Relaxed surfaces of K2NaFeF6 (Fm-3m)

Miller indices refer to the conventional cell with roughly a = 8.3 Å. A slab's termination, or an adsorbate's site, needn't be the most stable one. Unless it was free, the lattice is the bulk crystal's, which may come from another functional.

A (100) slab (36 F, 6 Fe, 12 K and 6 Na atoms), relaxed in r2SCAN:
60
Lattice="5.8595 0 0 0 11.7191 0 0 0 27.99" pbc="T T F"
F 0 0.008 7.877
F 0 5.867 7.877
K 0 2.924 8.112
K 0 8.784 8.112
Fe 0 -0.001 9.772
F 1.34 1.421 9.836
F 4.52 1.421 9.836
F 1.339 4.437 9.83
F 4.52 4.437 9.83
Fe 0 5.859 9.772
F 1.34 7.28 9.836
F 4.52 7.28 9.836
F 1.339 10.297 9.83
F 4.52 10.297 9.83
Na 2.93 2.93 9.938
Na 2.93 8.789 9.938
F 0 5.857 11.731
F 0 11.716 11.731
K 2.93 0 11.852
K 2.93 5.86 11.852
K 0 2.929 11.957
K 0 8.789 11.957
F 2.93 2.931 12.07
F 2.93 8.79 12.07
Na 0 0 13.995
F 1.56 1.566 13.995
F 4.3 1.566 13.995
Fe 2.93 2.93 13.995
F 1.56 4.294 13.995
F 4.3 4.294 13.995
Na 0 5.86 13.995
F 1.56 7.425 13.995
F 4.3 7.425 13.995
Fe 2.93 8.789 13.995
F 1.56 10.153 13.995
F 4.3 10.153 13.995
F 2.93 2.929 15.92
F 2.93 8.788 15.92
K 0 2.93 16.033
K 0 8.79 16.033
K 2.93 0 16.138
K 2.93 5.859 16.138
F 0 0.003 16.259
F 0 5.863 16.259
Na 2.93 2.93 18.052
Na 2.93 8.79 18.052
Fe 0 0.001 18.218
F 1.339 1.422 18.16
F 4.52 1.422 18.16
F 1.34 4.439 18.154
F 4.52 4.439 18.154
Fe 0 5.86 18.218
F 1.339 7.282 18.16
F 4.52 7.282 18.16
F 1.34 10.298 18.154
F 4.52 10.298 18.154
K 0 2.935 19.878
K 0 8.795 19.878
F 0 5.852 20.113
F 0 11.711 20.113

A (100) slab (36 F, 6 Fe, 12 K and 6 Na atoms), relaxed in r2SCAN with the first 20 atoms held:
60
Lattice="5.8595 0 0 0 11.7191 0 0 0 26.0565" pbc="T T F"
F 2.93 2.93 11.923
F 2.93 8.789 11.923
K 2.93 0 12.061
K 0 2.93 12.061
K 2.93 5.86 12.061
K 0 8.789 12.061
F 0 0 12.2
F 0 5.86 12.2
Fe 0 0 14.133
F 1.367 1.367 14.133
F 4.492 1.367 14.133
Na 2.93 2.93 14.133
F 1.367 4.492 14.133
F 4.492 4.492 14.133
Fe 0 5.86 14.133
F 1.367 7.227 14.133
F 4.492 7.227 14.133
Na 2.93 8.789 14.133
F 1.367 10.352 14.133
F 4.492 10.352 14.133
F 0 0.004 7.73
F 0 5.863 7.73
F 2.93 2.928 8.048
F 2.93 8.787 8.048
K 2.93 0 8.084
K 0 2.926 8.083
K 2.93 5.859 8.084
K 0 8.786 8.083
Na 0 -0.001 9.918
Na 0 5.859 9.918
F 1.564 1.563 10.004
F 4.295 1.563 10.004
Fe 2.93 2.929 9.99
F 1.564 4.295 10.003
F 4.295 4.295 10.003
F 1.564 7.423 10.004
F 4.295 7.423 10.004
Fe 2.93 8.789 9.99
F 1.564 10.154 10.003
F 4.295 10.154 10.003
F 0 0 16.088
F 0 5.86 16.088
K 2.93 0.001 16.255
K 0 2.93 16.255
F 2.93 2.93 16.265
K 2.93 5.86 16.255
K 0 8.79 16.255
F 2.93 8.79 16.265
Fe 2.93 2.93 18.135
Fe 2.93 8.79 18.135
F 1.598 1.598 18.277
F 4.262 1.598 18.277
F 1.598 4.262 18.277
F 4.262 4.262 18.277
F 1.598 7.457 18.277
F 4.262 7.457 18.277
F 1.598 10.122 18.277
F 4.262 10.122 18.277
Na 0 0.001 18.386
Na 0 5.86 18.386

A (110) slab (48 F, 8 Fe, 16 K and 8 Na atoms), relaxed in r2SCAN:
80
Lattice="10.149 0 0 3.383 9.5686 0 0 0 27.0837" pbc="T T F"
F 4.226 1.196 7.979
F 2.54 3.588 7.979
F 10.992 5.98 7.979
F 9.306 8.373 7.979
Fe 5.075 0 9.129
Fe 1.692 4.784 9.129
F 6.683 1.141 9.238
Na 8.458 2.392 9.179
F 10.232 3.644 9.238
F 3.3 5.925 9.238
Na 5.075 7.176 9.179
F 6.849 8.428 9.238
K 1.926 1.363 9.282
K 4.84 3.421 9.282
K 8.692 6.147 9.282
K 11.606 8.206 9.282
F 4.306 1.085 10.635
F 9.391 1.071 10.575
F 2.46 3.7 10.635
F 7.524 3.713 10.575
F 6.008 5.855 10.575
F 11.072 5.869 10.635
F 4.141 8.498 10.575
F 9.226 8.484 10.635
Fe 0 0 11.999
F 1.578 1.116 12.047
F 5.188 3.668 12.047
Fe 6.766 4.784 11.999
F 8.344 5.901 12.047
F 11.954 8.452 12.047
K 6.716 1.161 12.066
K 10.199 3.624 12.066
K 3.333 5.945 12.066
K 6.816 8.408 12.066
Na 3.383 2.392 12.167
Na 10.149 7.176 12.167
F 9.346 1.136 13.335
F 7.569 3.648 13.335
F 5.963 5.92 13.335
F 4.186 8.433 13.335
F 4.271 1.136 13.749
F 2.495 3.648 13.749
F 11.037 5.92 13.749
F 9.261 8.433 13.749
Na 8.458 2.392 14.917
Na 5.075 7.176 14.917
F 6.652 1.116 15.037
K 1.641 1.161 15.018
K 5.125 3.624 15.017
F 10.263 3.668 15.037
F 3.269 5.901 15.037
K 8.407 5.945 15.017
K 11.891 8.408 15.018
F 6.88 8.452 15.037
Fe 5.075 0 15.085
Fe 1.692 4.784 15.085
F 9.381 1.085 16.449
F 7.534 3.7 16.449
F 5.998 5.869 16.449
F 4.151 8.484 16.449
F 4.317 1.071 16.509
F 2.45 3.713 16.509
F 11.083 5.855 16.509
F 9.216 8.498 16.509
F 1.608 1.141 17.846
K 7 1.363 17.801
K 9.914 3.421 17.801
F 5.158 3.644 17.846
F 8.374 5.925 17.846
K 3.618 6.147 17.801
K 6.532 8.206 17.801
F 11.924 8.428 17.846
Na 3.383 2.392 17.905
Na 10.149 7.176 17.905
Fe 0 0 17.955
Fe 6.766 4.784 17.955
F 9.301 1.196 19.104
F 7.614 3.588 19.105
F 5.918 5.98 19.105
F 4.231 8.373 19.104

A (111) slab (48 F, 8 Fe, 16 K and 8 Na atoms), relaxed in r2SCAN with the first 42 atoms held:
80
Lattice="5.8595 0 0 0 10.149 0 0 0 34.6972" pbc="T T F"
Na 0 0 12.564
Na 2.93 5.075 12.564
K 2.93 1.692 13.76
F 0 1.804 13.84
F 1.367 4.172 13.84
F 4.492 4.172 13.84
K 0 6.766 13.76
F 2.93 6.879 13.84
F 1.563 9.247 13.84
F 4.297 9.247 13.84
Fe 0 3.383 14.956
Fe 2.93 8.458 14.956
F 1.367 2.594 16.073
F 4.492 2.594 16.073
F 0 4.962 16.073
F 1.563 7.668 16.073
F 4.297 7.668 16.073
F 2.93 10.036 16.073
K 0 0 16.153
K 2.93 5.075 16.153
Na 2.93 1.692 17.349
Na 0 6.766 17.349
K 0 3.383 18.545
K 2.93 8.458 18.545
F 1.367 0.789 18.624
F 4.492 0.789 18.624
F 2.93 3.496 18.624
F 1.563 5.864 18.624
F 4.297 5.864 18.624
F 0 8.57 18.624
Fe 0 0 19.741
Fe 2.93 5.075 19.741
F 0 1.579 20.857
K 2.93 1.692 20.937
F 1.563 4.285 20.857
F 4.297 4.285 20.857
F 2.93 6.653 20.857
K 0 6.766 20.937
F 1.367 9.36 20.857
F 4.492 9.36 20.857
Na 0 3.383 22.133
Na 2.93 8.458 22.133
Na 0 3.387 7.907
F 1.564 2.461 8.919
F 4.295 2.461 8.919
F 0 5.158 9.023
F 2.93 0.068 9.105
F 1.392 7.543 9.138
F 4.468 7.543 9.138
K 0 9.968 9.182
K 2.93 5.308 9.267
Fe 2.93 1.679 10.071
Fe 0 6.768 10.155
F 1.543 0.97 11.249
F 4.317 0.97 11.249
F 2.93 3.311 11.154
F 1.345 5.929 11.304
F 4.515 5.929 11.304
F 0 8.325 11.333
K 2.93 8.478 11.262
K 0 3.378 11.423
K 2.93 5.08 23.274
F 2.93 0.133 23.364
F 1.585 2.529 23.393
F 4.275 2.529 23.393
F 1.387 7.488 23.448
F 4.472 7.488 23.448
K 0 10.128 23.435
F 0 5.146 23.543
Fe 2.93 1.69 24.542
Fe 0 6.779 24.626
K 0 3.15 25.431
K 2.93 8.638 25.515
F 1.538 0.915 25.56
F 4.321 0.915 25.56
F 0 8.39 25.592
F 2.93 3.3 25.674
F 1.366 5.996 25.778
F 4.494 5.996 25.778
Na 2.93 5.071 26.79

A (210) slab (72 F, 12 Fe, 24 K and 12 Na atoms), relaxed in r2SCAN with the first 48 atoms held:
120
Lattice="10.149 0 0 3.383 15.1293 0 0 0 26.6777" pbc="T T F"
F 3.27 6.001 11.424
F 10.036 13.566 11.424
F 5.187 2.32 11.548
K 10.149 2.269 11.486
K 8.458 6.052 11.486
K 6.766 9.834 11.486
F 11.953 9.884 11.548
K 5.075 13.616 11.486
F 11.051 4.942 12.289
F 7.668 12.507 12.289
F 7.555 1.261 12.412
Fe 6.766 3.026 12.412
F 5.977 4.791 12.412
Na 5.075 6.808 12.412
F 4.172 8.825 12.412
Fe 3.383 10.59 12.412
F 12.743 12.356 12.412
Na 11.841 14.373 12.412
F 2.481 1.109 12.536
F 9.247 8.674 12.536
K 5.075 0 13.339
F 8.345 3.732 13.277
K 3.383 3.782 13.339
K 1.692 7.565 13.339
F 4.962 11.297 13.277
K 10.149 11.347 13.339
F 0.113 0.05 13.401
F 6.879 7.615 13.401
F 5.977 2.673 14.142
F 2.594 10.237 14.142
Fe 1.692 0.756 14.265
F 0.902 2.521 14.265
Na 10.149 4.539 14.265
F 9.247 6.556 14.265
Fe 8.458 8.321 14.265
F 7.668 10.086 14.265
Na 6.766 12.103 14.265
F 5.864 14.121 14.265
F 4.172 6.405 14.389
F 10.938 13.969 14.389
F 3.27 1.462 15.13
F 10.036 9.027 15.13
K 8.458 1.513 15.192
K 6.766 5.295 15.192
K 5.075 9.078 15.192
K 3.383 12.86 15.192
F 1.804 5.346 15.254
F 8.57 12.91 15.254
F 5.233 6.655 8
F 11.999 14.22 8
K 10.395 7.104 8.069
K 7.012 14.669 8.069
F 7.777 5.921 8.332
F 4.394 13.486 8.332
F 9.275 1.623 8.611
F 4.68 1.793 8.648
F 5.892 9.188 8.611
F 11.446 9.358 8.648
Na 8.544 3.761 8.71
Na 5.161 11.326 8.71
Fe 6.693 7.461 8.781
Fe 13.459 15.026 8.781
F 2.407 5.781 8.863
F 9.173 13.346 8.863
F 1.571 0.696 9.32
F 8.337 8.261 9.32
K 4.739 4.326 9.416
K 11.505 11.89 9.416
K 6.713 0.666 9.717
F 10.173 4.69 9.727
K 3.33 8.231 9.717
F 6.79 12.254 9.727
Na 3.383 1.564 10.464
F 6.162 7.145 10.538
Na 10.149 9.129 10.464
F 12.928 14.709 10.538
F 7.548 3.365 10.63
F 2.441 3.543 10.607
Fe 1.669 5.301 10.556
F 4.165 10.929 10.63
F 9.207 11.107 10.607
Fe 8.435 12.866 10.556
F 10.998 7.076 10.667
F 7.615 14.641 10.667
F 0.91 0.417 16.048
F 4.226 4.271 16.01
F 7.676 7.982 16.048
F 10.992 11.836 16.01
F 6.017 0.24 16.071
F 9.061 4.202 16.139
Fe 3.405 6.046 16.121
F 2.634 7.804 16.071
F 5.678 11.767 16.139
Fe 10.171 13.61 16.121
Na 5.075 2.218 16.214
Na 11.841 9.783 16.214
K 1.744 3.116 16.961
F 5.05 6.657 16.951
K 8.51 10.681 16.961
F 11.816 14.222 16.951
K 10.484 7.021 17.261
K 7.101 14.586 17.261
F 6.886 3.086 17.357
F 3.503 10.65 17.357
F 2.668 5.566 17.815
F 9.434 13.13 17.815
Fe 8.531 3.886 17.897
Fe 5.148 11.451 17.897
Na 10.063 0.021 17.968
F 3.778 1.989 18.03
Na 6.68 7.586 17.968
F 10.544 9.554 18.03
F 9.331 2.159 18.066
F 5.948 9.724 18.066
F 7.446 5.426 18.346
F 4.063 12.99 18.346
K 4.828 4.243 18.609
K 11.594 11.808 18.609
F 9.991 4.692 18.678
F 6.608 12.257 18.678
